Relaxed structures from a DFT study of RuCp2 adsorbed on bare Cu2O(111)

They can include metastable forms and reference structures, such as a clean host or a free molecule. Learned potentials proposed many of the starting structures, and made any amorphous part.

A slab (C10Cu64H10O32Ru), relaxed in r2SCAN+rVV10 with the first 48 atoms held:
117
Lattice="11.9648 0 0 -5.9824 10.3618 0 0 0 30" pbc="T T F"
O 3.5 1.739 5
O 9.482 1.739 5
O 0.509 6.92 5
O 6.491 6.92 5
Cu -1.04 2.603 5.627
Cu 4.942 2.603 5.627
Cu -4.031 7.784 5.627
Cu 1.951 7.784 5.627
Cu 3.378 0.077 5.687
Cu 9.361 0.077 5.687
Cu 2.124 2.662 5.716
Cu 8.107 2.662 5.716
Cu 0.387 5.258 5.687
Cu 6.369 5.258 5.687
Cu -0.867 7.843 5.716
Cu 5.116 7.843 5.716
O 0.505 3.472 6.111
O 6.487 3.472 6.111
O -2.486 8.653 6.111
O 3.496 8.653 6.111
Cu -2.011 4.684 6.224
Cu 3.971 4.684 6.224
Cu -5.002 9.865 6.224
Cu 0.98 9.865 6.224
O -0.15 0.395 7.472
O 5.833 0.395 7.472
O -3.141 5.576 7.472
O 2.841 5.576 7.472
Cu 0.05 3.676 7.914
Cu 6.032 3.676 7.914
Cu -2.941 8.857 7.914
Cu 3.041 8.857 7.914
Cu 1.334 1.229 8.211
Cu 4.325 1.218 8.158
Cu 7.316 1.229 8.211
Cu 10.307 1.218 8.158
Cu -1.658 6.41 8.211
Cu 1.334 6.399 8.158
Cu 4.325 6.41 8.211
Cu 7.316 6.399 8.158
Cu 2.772 3.872 8.253
Cu 8.754 3.872 8.253
Cu -0.219 9.053 8.253
Cu 5.763 9.053 8.253
O 2.842 2.11 8.836
O 8.824 2.11 8.836
O -0.149 7.291 8.836
O 5.833 7.291 8.836
O 5.751 3.947 9.73
O 2.672 8.796 9.736
O -3.206 9.094 9.744
O -0.169 3.751 9.759
Cu -1.662 4.73 10.27
Cu 7.271 4.818 10.348
Cu -4.799 9.854 10.318
Cu 1.27 9.873 10.3
Cu -0.274 2.005 10.384
Cu 5.801 2.222 10.41
Cu -3.158 7.375 10.432
Cu 4.155 9.667 10.424
Cu -1.698 9.981 10.36
Cu 4.251 4.708 10.53
Cu 2.718 7.105 10.52
Cu 1.31 4.554 10.561
Cu 8.78 1.814 10.652
Cu 2.947 2.126 10.669
Cu -0.25 7.022 10.654
Cu 5.877 7.33 10.668
O 11.59 0.266 11.024
O 5.806 0.476 10.994
O -3.149 5.623 10.989
O 2.744 5.434 11.352
Cu 9.076 4.384 12.396
O 8.72 1.449 12.475
O 3.09 2.133 12.513
O -0.42 6.672 12.474
O 5.961 7.397 12.51
Cu -0.024 9.66 12.462
Cu 0.671 0.343 12.602
Cu 4.66 3.085 12.745
Cu 6.057 5.557 12.726
Cu 7.423 2.7 12.824
Cu -0.429 4.858 12.83
Cu 4.215 7.912 12.808
Cu 10.262 2.354 12.933
Cu 1.363 2.676 12.882
Cu 1.114 7.595 12.91
Cu -1.698 7.936 12.884
Cu -4.466 8.349 12.883
Cu 2.525 10.03 12.875
Cu 3.066 0.343 12.953
Cu 3.293 5.351 13.168
O 6.182 3.866 13.364
O -0.237 3.199 13.538
O 2.615 8.357 13.543
O -2.944 9.024 13.593
H 4.818 5.784 15.14
H 2.219 6.648 15.1
C 3.937 5.16 15.192
C 2.54 5.62 15.192
C 1.72 4.488 15.543
H 4.804 3.139 15.625
C 3.927 3.761 15.554
H 0.643 4.479 15.59
C 2.57 3.355 15.73
H 2.237 2.356 15.967
Ru 3.067 4.899 17.184
H 5.01 6.649 18.49
H 2.434 7.441 18.476
C 4.155 6.027 18.703
C 2.789 6.447 18.695
C 4.19 4.64 19.033
C 1.979 5.319 19.021
H 5.075 4.029 19.116
H 0.903 5.31 19.095
C 2.844 4.199 19.224
H 2.535 3.199 19.483

A slab (C10Cu64H10O32Ru), relaxed in r2SCAN+rVV10 with the first 48 atoms held:
117
Lattice="11.9648 0 0 -5.9824 10.3618 0 0 0 30" pbc="T T F"
O 3.5 1.739 5
O 9.482 1.739 5
O 0.509 6.92 5
O 6.491 6.92 5
Cu -1.04 2.603 5.627
Cu 4.942 2.603 5.627
Cu -4.031 7.784 5.627
Cu 1.951 7.784 5.627
Cu 3.378 0.077 5.687
Cu 9.361 0.077 5.687
Cu 2.124 2.662 5.716
Cu 8.107 2.662 5.716
Cu 0.387 5.258 5.687
Cu 6.369 5.258 5.687
Cu -0.867 7.843 5.716
Cu 5.116 7.843 5.716
O 0.505 3.472 6.111
O 6.487 3.472 6.111
O -2.486 8.653 6.111
O 3.496 8.653 6.111
Cu -2.011 4.684 6.224
Cu 3.971 4.684 6.224
Cu -5.002 9.865 6.224
Cu 0.98 9.865 6.224
O -0.15 0.395 7.472
O 5.833 0.395 7.472
O -3.141 5.576 7.472
O 2.841 5.576 7.472
Cu 0.05 3.676 7.914
Cu 6.032 3.676 7.914
Cu -2.941 8.857 7.914
Cu 3.041 8.857 7.914
Cu 1.334 1.229 8.211
Cu 4.325 1.218 8.158
Cu 7.316 1.229 8.211
Cu 10.307 1.218 8.158
Cu -1.658 6.41 8.211
Cu 1.334 6.399 8.158
Cu 4.325 6.41 8.211
Cu 7.316 6.399 8.158
Cu 2.772 3.872 8.253
Cu 8.754 3.872 8.253
Cu -0.219 9.053 8.253
Cu 5.763 9.053 8.253
O 2.842 2.11 8.836
O 8.824 2.11 8.836
O -0.149 7.291 8.836
O 5.833 7.291 8.836
O 5.715 3.914 9.736
O -3.291 8.94 9.74
O 2.72 9.12 9.726
O -0.172 3.627 9.758
Cu 1.26 4.685 10.296
Cu 7.317 4.676 10.296
Cu -1.788 9.911 10.261
Cu 5.695 2.203 10.437
Cu -1.64 4.509 10.447
Cu 4.223 4.807 10.373
Cu -3.172 7.2 10.377
Cu 2.71 7.4 10.414
Cu 1.226 10.009 10.37
Cu -0.188 1.925 10.511
Cu -4.763 9.747 10.537
Cu 4.237 9.87 10.501
Cu 2.82 1.855 10.661
Cu 8.665 2.145 10.661
Cu -0.21 7.008 10.656
Cu 5.613 7.295 10.66
O 5.667 0.456 11.005
O -3.1 5.464 11.023
O 2.701 5.656 11.002
O 11.73 0.241 11.307
Cu -0.571 9.578 12.407
O 2.91 1.507 12.487
O 8.508 2.225 12.498
Cu 2.531 4.495 12.48
O -0.206 6.656 12.483
O 5.4 7.311 12.499
Cu 7.803 5.512 12.588
Cu 8.458 0.391 12.76
Cu 10.258 2.758 12.77
Cu 1.097 7.904 12.841
Cu 7.136 7.856 12.835
Cu 3.853 8.275 12.783
Cu -3.032 10.047 12.817
Cu 1.379 2.434 12.927
Cu 4.198 2.762 12.898
Cu 6.968 3.165 12.88
Cu -0.01 4.871 12.885
Cu -1.756 7.553 12.931
Cu 5.417 5.525 12.957
Cu 11.201 0.225 13.132
O 2.341 9.064 13.395
O -0.123 3.197 13.549
O -3.238 8.388 13.518
O 5.452 3.845 13.601
H 1.152 0.49 14.83
H 10.615 1.565 15.146
C -5.737 10.305 15.055
C 10.859 0.512 15.201
H 6.999 8.247 15.483
C 6.164 8.931 15.482
C 4.036 9.829 15.735
C 4.817 8.643 15.86
H 2.977 9.911 15.914
H 4.45 7.684 16.193
Ru 5.627 10.206 17.15
H 2.004 1.289 18.098
H -0.382 2.523 18.311
C 1.088 0.84 18.45
C -0.178 1.495 18.564
H -4.287 9.095 18.899
C -5.058 9.849 18.873
C 10.842 0.549 19.062
C 5.539 9.666 19.247
H 9.798 0.737 19.258
H 5.098 8.752 19.612

A slab (C10Cu64H10O32Ru), relaxed in r2SCAN+rVV10 with the first 48 atoms held:
117
Lattice="11.9648 0 0 -5.9824 10.3618 0 0 0 30" pbc="T T F"
O 3.5 1.739 5
O 9.482 1.739 5
O 0.509 6.92 5
O 6.491 6.92 5
Cu -1.04 2.603 5.627
Cu 4.942 2.603 5.627
Cu -4.031 7.784 5.627
Cu 1.951 7.784 5.627
Cu 3.378 0.077 5.687
Cu 9.361 0.077 5.687
Cu 2.124 2.662 5.716
Cu 8.107 2.662 5.716
Cu 0.387 5.258 5.687
Cu 6.369 5.258 5.687
Cu -0.867 7.843 5.716
Cu 5.116 7.843 5.716
O 0.505 3.472 6.111
O 6.487 3.472 6.111
O -2.486 8.653 6.111
O 3.496 8.653 6.111
Cu -2.011 4.684 6.224
Cu 3.971 4.684 6.224
Cu -5.002 9.865 6.224
Cu 0.98 9.865 6.224
O -0.15 0.395 7.472
O 5.833 0.395 7.472
O -3.141 5.576 7.472
O 2.841 5.576 7.472
Cu 0.05 3.676 7.914
Cu 6.032 3.676 7.914
Cu -2.941 8.857 7.914
Cu 3.041 8.857 7.914
Cu 1.334 1.229 8.211
Cu 4.325 1.218 8.158
Cu 7.316 1.229 8.211
Cu 10.307 1.218 8.158
Cu -1.658 6.41 8.211
Cu 1.334 6.399 8.158
Cu 4.325 6.41 8.211
Cu 7.316 6.399 8.158
Cu 2.772 3.872 8.253
Cu 8.754 3.872 8.253
Cu -0.219 9.053 8.253
Cu 5.763 9.053 8.253
O 2.842 2.11 8.836
O 8.824 2.11 8.836
O -0.149 7.291 8.836
O 5.833 7.291 8.836
O 5.76 3.946 9.732
O 2.67 8.803 9.736
O -3.203 9.098 9.744
O -0.177 3.75 9.758
Cu -1.665 4.735 10.273
Cu -4.797 9.856 10.316
Cu 1.266 9.876 10.302
Cu -0.276 2.004 10.385
Cu 5.806 2.222 10.412
Cu 7.275 4.821 10.352
Cu -3.156 7.381 10.436
Cu 4.157 9.666 10.428
Cu -1.696 9.983 10.364
Cu 4.255 4.707 10.517
Cu 2.717 7.109 10.512
Cu 1.305 4.553 10.552
Cu 8.781 1.81 10.653
Cu 2.953 2.133 10.669
Cu -0.247 7.026 10.655
Cu 5.89 7.332 10.667
O 11.592 0.266 11.026
O 5.805 0.479 11.002
O -3.149 5.631 10.997
O 2.745 5.433 11.328
Cu 9.072 4.384 12.397
O 8.722 1.443 12.477
O 3.091 2.149 12.515
O -0.411 6.687 12.478
O 5.977 7.403 12.509
Cu -0.008 9.676 12.478
Cu 0.679 0.346 12.599
Cu 6.047 5.564 12.741
Cu 7.422 2.696 12.819
Cu 4.656 3.095 12.774
Cu -0.437 4.872 12.831
Cu 4.224 7.926 12.775
Cu 10.259 2.358 12.933
Cu 1.357 2.686 12.859
Cu 1.126 7.608 12.916
Cu -1.688 7.951 12.887
Cu -4.452 8.356 12.882
Cu 2.533 10.023 12.885
Cu 3.071 0.36 12.959
Cu 3.315 5.388 13.143
O 6.188 3.869 13.36
O -0.24 3.212 13.53
O 2.635 8.348 13.549
O -2.935 9.04 13.594
H 1.607 6.092 14.921
C 2.355 5.331 15.099
C 3.807 5.553 15.202
H 4.304 6.513 15.154
H 1.127 3.503 15.511
C 2.099 3.972 15.504
C 4.389 4.325 15.692
C 3.347 3.361 15.832
H 5.443 4.152 15.831
H 3.48 2.334 16.137
Ru 2.982 5.043 17.169
H 1.215 7.132 18.197
H 3.87 7.534 18.412
C 1.94 6.403 18.521
C 3.349 6.616 18.636
H 0.694 4.586 18.918
C 1.665 5.056 18.901
C 3.945 5.401 19.088
C 2.905 4.433 19.247
H 4.996 5.24 19.272
H 3.033 3.414 19.577

A slab (C10Cu64H10O32Ru), relaxed in r2SCAN+rVV10 with the first 48 atoms held:
117
Lattice="11.9648 0 0 -5.9824 10.3618 0 0 0 30" pbc="T T F"
O 3.5 1.739 5
O 9.482 1.739 5
O 0.509 6.92 5
O 6.491 6.92 5
Cu -1.04 2.603 5.627
Cu 4.942 2.603 5.627
Cu -4.031 7.784 5.627
Cu 1.951 7.784 5.627
Cu 3.378 0.077 5.687
Cu 9.361 0.077 5.687
Cu 2.124 2.662 5.716
Cu 8.107 2.662 5.716
Cu 0.387 5.258 5.687
Cu 6.369 5.258 5.687
Cu -0.867 7.843 5.716
Cu 5.116 7.843 5.716
O 0.505 3.472 6.111
O 6.487 3.472 6.111
O -2.486 8.653 6.111
O 3.496 8.653 6.111
Cu -2.011 4.684 6.224
Cu 3.971 4.684 6.224
Cu -5.002 9.865 6.224
Cu 0.98 9.865 6.224
O -0.15 0.395 7.472
O 5.833 0.395 7.472
O -3.141 5.576 7.472
O 2.841 5.576 7.472
Cu 0.05 3.676 7.914
Cu 6.032 3.676 7.914
Cu -2.941 8.857 7.914
Cu 3.041 8.857 7.914
Cu 1.334 1.229 8.211
Cu 4.325 1.218 8.158
Cu 7.316 1.229 8.211
Cu 10.307 1.218 8.158
Cu -1.658 6.41 8.211
Cu 1.334 6.399 8.158
Cu 4.325 6.41 8.211
Cu 7.316 6.399 8.158
Cu 2.772 3.872 8.253
Cu 8.754 3.872 8.253
Cu -0.219 9.053 8.253
Cu 5.763 9.053 8.253
O 2.842 2.11 8.836
O 8.824 2.11 8.836
O -0.149 7.291 8.836
O 5.833 7.291 8.836
O 5.753 3.929 9.735
O 2.679 8.801 9.736
O -3.213 9.09 9.743
O -0.176 3.754 9.758
Cu -1.669 4.731 10.277
Cu -4.803 9.863 10.31
Cu 1.274 9.876 10.295
Cu -0.269 2.01 10.391
Cu 5.798 2.205 10.42
Cu 7.268 4.805 10.359
Cu -3.162 7.372 10.43
Cu 4.159 9.677 10.425
Cu -1.701 9.969 10.361
Cu 4.25 4.691 10.525
Cu 2.723 7.106 10.511
Cu 1.31 4.549 10.555
Cu 8.749 1.834 10.655
Cu 2.938 2.094 10.668
Cu -0.227 7.016 10.659
Cu 5.884 7.312 10.667
O 11.59 0.274 11.034
O 5.8 0.458 11.003
O -3.156 5.623 10.995
O 2.748 5.433 11.336
Cu 9.053 4.388 12.406
Cu -0.008 9.599 12.437
O 8.667 1.485 12.479
O 3.054 2.05 12.513
O -0.369 6.636 12.479
O 5.974 7.359 12.508
Cu 0.653 0.215 12.627
Cu 1.302 2.586 12.808
Cu 4.613 3.018 12.756
Cu -0.43 4.821 12.827
Cu 6.02 5.525 12.758
Cu 4.231 7.891 12.803
Cu 2.522 10.051 12.847
Cu 10.22 2.358 12.948
Cu 7.362 2.721 12.858
Cu 1.157 7.561 12.944
Cu -1.665 7.874 12.901
Cu -4.443 8.272 12.91
Cu 3.055 0.26 12.955
Cu 3.271 5.355 13.162
O 6.084 3.842 13.426
O -0.249 3.161 13.536
O 2.643 8.386 13.519
O -2.921 8.947 13.613
H 2.558 3.482 14.772
C 2.592 4.53 15.039
H 4.824 4.98 15.129
C 3.807 5.341 15.226
H 0.447 4.985 15.492
C 1.476 5.308 15.514
C 3.39 6.585 15.825
C 1.972 6.57 15.962
H 4.039 7.414 16.058
H 1.372 7.386 16.333
Ru 2.842 4.97 17.16
H 2.916 2.15 17.925
C 2.969 3.142 18.345
H 5.161 3.597 18.29
C 4.159 3.909 18.54
H 0.826 3.623 18.777
C 1.862 3.921 18.796
C 3.788 5.163 19.111
C 2.367 5.174 19.265
H 4.461 5.964 19.376
H 1.779 5.982 19.671

A slab (C10Cu64H10O32Ru), relaxed in r2SCAN+rVV10 with the first 48 atoms held:
117
Lattice="11.9648 0 0 -5.9824 10.3618 0 0 0 30" pbc="T T F"
O 3.5 1.739 5
O 9.482 1.739 5
O 0.509 6.92 5
O 6.491 6.92 5
Cu -1.04 2.603 5.627
Cu 4.942 2.603 5.627
Cu -4.031 7.784 5.627
Cu 1.951 7.784 5.627
Cu 3.378 0.077 5.687
Cu 9.361 0.077 5.687
Cu 2.124 2.662 5.716
Cu 8.107 2.662 5.716
Cu 0.387 5.258 5.687
Cu 6.369 5.258 5.687
Cu -0.867 7.843 5.716
Cu 5.116 7.843 5.716
O 0.505 3.472 6.111
O 6.487 3.472 6.111
O -2.486 8.653 6.111
O 3.496 8.653 6.111
Cu -2.011 4.684 6.224
Cu 3.971 4.684 6.224
Cu -5.002 9.865 6.224
Cu 0.98 9.865 6.224
O -0.15 0.395 7.472
O 5.833 0.395 7.472
O -3.141 5.576 7.472
O 2.841 5.576 7.472
Cu 0.05 3.676 7.914
Cu 6.032 3.676 7.914
Cu -2.941 8.857 7.914
Cu 3.041 8.857 7.914
Cu 1.334 1.229 8.211
Cu 4.325 1.218 8.158
Cu 7.316 1.229 8.211
Cu 10.307 1.218 8.158
Cu -1.658 6.41 8.211
Cu 1.334 6.399 8.158
Cu 4.325 6.41 8.211
Cu 7.316 6.399 8.158
Cu 2.772 3.872 8.253
Cu 8.754 3.872 8.253
Cu -0.219 9.053 8.253
Cu 5.763 9.053 8.253
O 2.842 2.11 8.836
O 8.824 2.11 8.836
O -0.149 7.291 8.836
O 5.833 7.291 8.836
O 5.705 3.739 9.739
O -0.238 3.808 9.735
O -3.265 8.938 9.737
O 2.753 8.983 9.735
Cu -1.751 4.725 10.284
Cu 1.297 4.72 10.267
Cu 1.247 9.911 10.287
Cu 4.282 9.905 10.267
Cu -0.241 2.086 10.421
Cu 7.19 4.656 10.377
Cu -3.232 7.21 10.434
Cu 2.748 7.259 10.421
Cu -4.729 9.839 10.446
Cu -1.778 9.841 10.39
Cu 5.74 2.017 10.454
Cu 4.245 4.64 10.455
Cu 8.694 1.784 10.671
Cu 2.764 1.939 10.665
Cu -0.274 6.96 10.668
Cu 5.76 7.111 10.66
O 5.716 0.284 11.108
O 11.728 0.371 11.108
O 2.76 5.544 11.113
O 8.7 5.477 11.086
Cu 0.011 9.126 12.239
Cu 8.948 4 12.261
O -0.423 6.335 12.449
O 8.549 1.157 12.452
O 2.712 1.746 12.508
O 5.72 6.918 12.499
Cu 5.181 9.618 12.547
Cu 2.166 4.455 12.562
Cu -3.241 10.28 12.745
Cu 7.195 2.378 12.804
Cu 4.243 2.741 12.786
Cu 5.794 5.105 12.773
Cu -1.801 7.543 12.766
Cu 7.247 7.898 12.79
Cu -0.438 4.551 12.947
Cu 2.585 9.725 12.937
Cu 10.065 2.038 13.01
Cu 1.084 2.378 13.032
Cu 1.125 7.18 12.994
Cu 4.097 7.549 13.032
O 5.825 3.413 13.345
O -3.149 8.588 13.345
O -0.493 2.907 13.715
O 2.518 8.073 13.699
H 5.423 0.226 13.761
C 5.505 0.499 14.809
H -0.663 6.98 14.97
H 7.722 0.599 15.164
H 3.356 0.681 15.417
C 6.715 0.718 15.539
C 4.401 0.763 15.677
C -0.541 7.366 15.972
H 1.682 7.464 16.204
Ru -0.403 9.485 16.497
H -2.656 7.633 16.646
C 0.702 7.607 16.633
C 6.356 1.126 16.859
C 4.931 1.154 16.944
C -1.602 7.701 16.865
H 7.045 1.373 17.653
H 4.353 1.425 17.814
C 0.407 8.083 17.947
C -1.014 8.141 18.091
H 1.131 8.355 18.699
H -1.549 8.464 18.97

A slab (C10Cu64H10O32Ru), relaxed in r2SCAN+rVV10 with the first 48 atoms held:
117
Lattice="11.9648 0 0 -5.9824 10.3618 0 0 0 30" pbc="T T F"
O 3.5 1.739 5
O 9.482 1.739 5
O 0.509 6.92 5
O 6.491 6.92 5
Cu -1.04 2.603 5.627
Cu 4.942 2.603 5.627
Cu -4.031 7.784 5.627
Cu 1.951 7.784 5.627
Cu 3.378 0.077 5.687
Cu 9.361 0.077 5.687
Cu 2.124 2.662 5.716
Cu 8.107 2.662 5.716
Cu 0.387 5.258 5.687
Cu 6.369 5.258 5.687
Cu -0.867 7.843 5.716
Cu 5.116 7.843 5.716
O 0.505 3.472 6.111
O 6.487 3.472 6.111
O -2.486 8.653 6.111
O 3.496 8.653 6.111
Cu -2.011 4.684 6.224
Cu 3.971 4.684 6.224
Cu -5.002 9.865 6.224
Cu 0.98 9.865 6.224
O -0.15 0.395 7.472
O 5.833 0.395 7.472
O -3.141 5.576 7.472
O 2.841 5.576 7.472
Cu 0.05 3.676 7.914
Cu 6.032 3.676 7.914
Cu -2.941 8.857 7.914
Cu 3.041 8.857 7.914
Cu 1.334 1.229 8.211
Cu 4.325 1.218 8.158
Cu 7.316 1.229 8.211
Cu 10.307 1.218 8.158
Cu -1.658 6.41 8.211
Cu 1.334 6.399 8.158
Cu 4.325 6.41 8.211
Cu 7.316 6.399 8.158
Cu 2.772 3.872 8.253
Cu 8.754 3.872 8.253
Cu -0.219 9.053 8.253
Cu 5.763 9.053 8.253
O 2.842 2.11 8.836
O 8.824 2.11 8.836
O -0.149 7.291 8.836
O 5.833 7.291 8.836
O -0.321 3.626 9.736
O 5.769 3.918 9.743
O -3.21 9.124 9.733
O 2.809 8.931 9.757
Cu -1.726 4.696 10.303
Cu 4.175 4.676 10.316
Cu 1.323 9.917 10.275
Cu 5.816 2.203 10.436
Cu 1.165 4.487 10.431
Cu 7.277 4.801 10.365
Cu 2.714 7.185 10.387
Cu -3.165 7.402 10.417
Cu -1.697 10.001 10.356
Cu -0.272 1.93 10.507
Cu 4.294 9.733 10.546
Cu -4.715 9.885 10.513
Cu 8.731 1.844 10.657
Cu 2.9 2.148 10.667
Cu -0.202 6.997 10.654
Cu 5.947 7.309 10.668
O 5.824 0.453 11
O 2.618 5.447 11.03
O -3.171 5.658 11.004
O 11.72 0.251 11.316
Cu 0.09 9.57 12.402
O 8.574 1.503 12.48
O 2.986 2.219 12.507
Cu 8.966 4.493 12.48
O -0.266 6.634 12.479
O 6.084 7.318 12.512
Cu 3.672 5.511 12.602
Cu 3.043 0.382 12.755
Cu 1.235 2.747 12.771
Cu -1.565 7.886 12.829
Cu 4.345 7.855 12.84
Cu -4.324 8.273 12.785
Cu 2.552 10.046 12.821
Cu 10.106 2.429 12.926
Cu 7.292 2.763 12.889
Cu 4.524 3.167 12.885
Cu -0.462 4.85 12.886
Cu 1.277 7.543 12.932
Cu 6.065 5.53 12.959
Cu 0.321 0.213 13.133
O -2.802 9.053 13.384
O 2.752 8.385 13.519
O -0.35 3.176 13.551
O 6.043 3.849 13.596
H 10.437 0.681 14.842
C 11.275 0.031 15.057
C 0.717 0.445 15.208
H 1.079 1.463 15.162
H 4.297 8.429 15.463
C 5.203 9.016 15.47
C -4.547 9.67 15.733
C 6.509 8.577 15.848
H -3.485 9.635 15.911
H 6.767 7.58 16.172
Ru 5.873 10.207 17.15
H 9.729 1.618 18.086
C 10.557 1.027 18.445
H 0.305 2.465 18.374
C -0.059 1.475 18.599
H 3.638 9.394 18.835
C 4.517 10.019 18.841
C 0.717 0.383 19.092
C 5.832 9.618 19.236
H 1.773 0.403 19.312
H 6.116 8.639 19.587

A slab (C10Cu64H10O32Ru), relaxed in r2SCAN+rVV10 with the first 48 atoms held:
117
Lattice="11.9648 0 0 -5.9824 10.3618 0 0 0 30" pbc="T T F"
O 3.5 1.739 5
O 9.482 1.739 5
O 0.509 6.92 5
O 6.491 6.92 5
Cu -1.04 2.603 5.627
Cu 4.942 2.603 5.627
Cu -4.031 7.784 5.627
Cu 1.951 7.784 5.627
Cu 3.378 0.077 5.687
Cu 9.361 0.077 5.687
Cu 2.124 2.662 5.716
Cu 8.107 2.662 5.716
Cu 0.387 5.258 5.687
Cu 6.369 5.258 5.687
Cu -0.867 7.843 5.716
Cu 5.116 7.843 5.716
O 0.505 3.472 6.111
O 6.487 3.472 6.111
O -2.486 8.653 6.111
O 3.496 8.653 6.111
Cu -2.011 4.684 6.224
Cu 3.971 4.684 6.224
Cu -5.002 9.865 6.224
Cu 0.98 9.865 6.224
O -0.15 0.395 7.472
O 5.833 0.395 7.472
O -3.141 5.576 7.472
O 2.841 5.576 7.472
Cu 0.05 3.676 7.914
Cu 6.032 3.676 7.914
Cu -2.941 8.857 7.914
Cu 3.041 8.857 7.914
Cu 1.334 1.229 8.211
Cu 4.325 1.218 8.158
Cu 7.316 1.229 8.211
Cu 10.307 1.218 8.158
Cu -1.658 6.41 8.211
Cu 1.334 6.399 8.158
Cu 4.325 6.41 8.211
Cu 7.316 6.399 8.158
Cu 2.772 3.872 8.253
Cu 8.754 3.872 8.253
Cu -0.219 9.053 8.253
Cu 5.763 9.053 8.253
O 2.842 2.11 8.836
O 8.824 2.11 8.836
O -0.149 7.291 8.836
O 5.833 7.291 8.836
O -0.319 3.615 9.736
O 5.766 3.912 9.744
O -3.223 9.126 9.731
O 2.822 8.931 9.759
Cu -1.72 4.692 10.3
Cu 4.174 4.673 10.318
Cu 1.329 9.91 10.27
Cu -1.703 9.997 10.349
Cu 5.815 2.193 10.432
Cu 1.165 4.486 10.424
Cu 7.275 4.799 10.36
Cu 2.717 7.185 10.384
Cu -3.173 7.401 10.41
Cu -0.272 1.923 10.52
Cu -4.723 9.887 10.53
Cu 4.301 9.734 10.56
Cu 8.725 1.84 10.654
Cu 2.885 2.147 10.668
Cu -0.197 6.995 10.652
Cu 5.938 7.303 10.669
O 5.824 0.441 10.99
O 2.616 5.447 11.026
O -3.169 5.654 10.994
O 11.718 0.253 11.352
Cu 0.101 9.561 12.395
O 8.557 1.485 12.474
O 2.969 2.213 12.51
Cu 8.949 4.471 12.458
O -0.259 6.63 12.474
O 6.079 7.305 12.513
Cu 3.661 5.514 12.604
Cu 3.063 0.373 12.727
Cu -4.317 8.261 12.743
Cu 1.223 2.728 12.81
Cu -1.556 7.881 12.826
Cu 2.562 10.031 12.83
Cu 10.089 2.409 12.911
Cu 7.278 2.746 12.885
Cu 4.508 3.161 12.884
Cu -0.468 4.848 12.874
Cu 1.284 7.531 12.934
Cu 4.352 7.85 12.88
Cu 6.057 5.515 12.952
Cu 0.293 0.164 13.17
O -2.799 9.045 13.367
O -0.376 3.176 13.544
O 2.752 8.373 13.537
O 6.031 3.835 13.593
H 1.837 0.523 15.141
H -0.725 1.497 15.113
C 11.518 0.456 15.2
C -5.052 10.299 15.191
C -5.12 8.899 15.541
C 4.671 9.719 15.544
H -4.269 8.239 15.605
H 3.595 9.754 15.596
C 5.473 8.548 15.718
H 5.097 7.563 15.948
Ru 6.04 10.056 17.184
H 2.018 1.427 18.489
H -0.559 2.217 18.525
C 1.167 0.8 18.704
C -0.2 1.219 18.723
C 10.961 0.085 19.043
C -4.774 9.77 19.013
H 9.886 0.073 19.131
H -3.888 9.159 19.074
C 5.847 9.325 19.216
H 5.543 8.32 19.464

A slab (C10Cu64H10O32Ru), relaxed in r2SCAN+rVV10 with the first 48 atoms held:
117
Lattice="11.9648 0 0 -5.9824 10.3618 0 0 0 30" pbc="T T F"
O 3.5 1.739 5
O 9.482 1.739 5
O 0.509 6.92 5
O 6.491 6.92 5
Cu -1.04 2.603 5.627
Cu 4.942 2.603 5.627
Cu -4.031 7.784 5.627
Cu 1.951 7.784 5.627
Cu 3.378 0.077 5.687
Cu 9.361 0.077 5.687
Cu 2.124 2.662 5.716
Cu 8.107 2.662 5.716
Cu 0.387 5.258 5.687
Cu 6.369 5.258 5.687
Cu -0.867 7.843 5.716
Cu 5.116 7.843 5.716
O 0.505 3.472 6.111
O 6.487 3.472 6.111
O -2.486 8.653 6.111
O 3.496 8.653 6.111
Cu -2.011 4.684 6.224
Cu 3.971 4.684 6.224
Cu -5.002 9.865 6.224
Cu 0.98 9.865 6.224
O -0.15 0.395 7.472
O 5.833 0.395 7.472
O -3.141 5.576 7.472
O 2.841 5.576 7.472
Cu 0.05 3.676 7.914
Cu 6.032 3.676 7.914
Cu -2.941 8.857 7.914
Cu 3.041 8.857 7.914
Cu 1.334 1.229 8.211
Cu 4.325 1.218 8.158
Cu 7.316 1.229 8.211
Cu 10.307 1.218 8.158
Cu -1.658 6.41 8.211
Cu 1.334 6.399 8.158
Cu 4.325 6.41 8.211
Cu 7.316 6.399 8.158
Cu 2.772 3.872 8.253
Cu 8.754 3.872 8.253
Cu -0.219 9.053 8.253
Cu 5.763 9.053 8.253
O 2.842 2.11 8.836
O 8.824 2.11 8.836
O -0.149 7.291 8.836
O 5.833 7.291 8.836
O -0.323 3.777 9.731
O 5.898 4.024 9.738
O 2.704 8.968 9.743
O -3.116 9.005 9.761
Cu 4.275 4.721 10.303
Cu -4.696 9.831 10.277
Cu 1.26 9.989 10.31
Cu -0.309 2.032 10.361
Cu 5.893 2.311 10.439
Cu 1.196 4.61 10.402
Cu 2.697 7.223 10.37
Cu 4.219 9.792 10.422
Cu -1.656 9.98 10.376
Cu -1.726 4.707 10.527
Cu 7.394 4.832 10.508
Cu -3.065 7.33 10.574
Cu 8.779 1.994 10.665
Cu 3.042 2.247 10.659
Cu -0.135 7.136 10.665
Cu 5.994 7.454 10.662
O 11.723 0.292 10.995
O 5.783 0.57 11.026
O 2.71 5.479 10.998
O -3.112 5.642 11.351
Cu 0.945 0.671 12.421
O 8.754 1.863 12.504
O 3.302 2.46 12.485
Cu 3.807 5.926 12.47
O -0.072 6.987 12.506
O 6.203 7.755 12.487
Cu 0.269 9.97 12.589
Cu 10.39 2.704 12.739
Cu -0.12 5.151 12.738
Cu 1.57 2.953 12.84
Cu 7.44 3.122 12.805
Cu -4.193 8.672 12.837
Cu 8.709 0.058 12.885
Cu 3.302 0.67 12.933
Cu 4.747 3.527 12.874
Cu 6.167 5.965 12.919
Cu -1.411 8.209 12.868
Cu 4.471 8.233 12.896
Cu 1.466 7.901 12.954
Cu -2.759 5.242 13.171
O -0.057 3.452 13.384
O 6.247 4.278 13.535
O -2.657 9.339 13.53
O 2.904 8.767 13.6
H -1.954 3.844 15.128
H 7.58 5.143 15.131
C -2.117 4.911 15.187
C 8.553 5.609 15.209
C -1.101 5.883 15.521
C -3.145 6.985 15.542
H -0.043 5.68 15.571
H -3.881 7.771 15.607
C -1.734 7.15 15.697
H -1.237 8.082 15.916
Ru -2.479 5.737 17.18
H 9.648 3.141 18.514
H 7.266 4.404 18.535
C 9.489 4.188 18.718
C 8.226 4.858 18.729
C -1.464 5.148 19.014
C -3.507 6.232 19.034
H -0.405 4.954 19.077
H 7.705 7.001 19.113
C -2.1 6.414 19.205
H -1.605 7.343 19.443
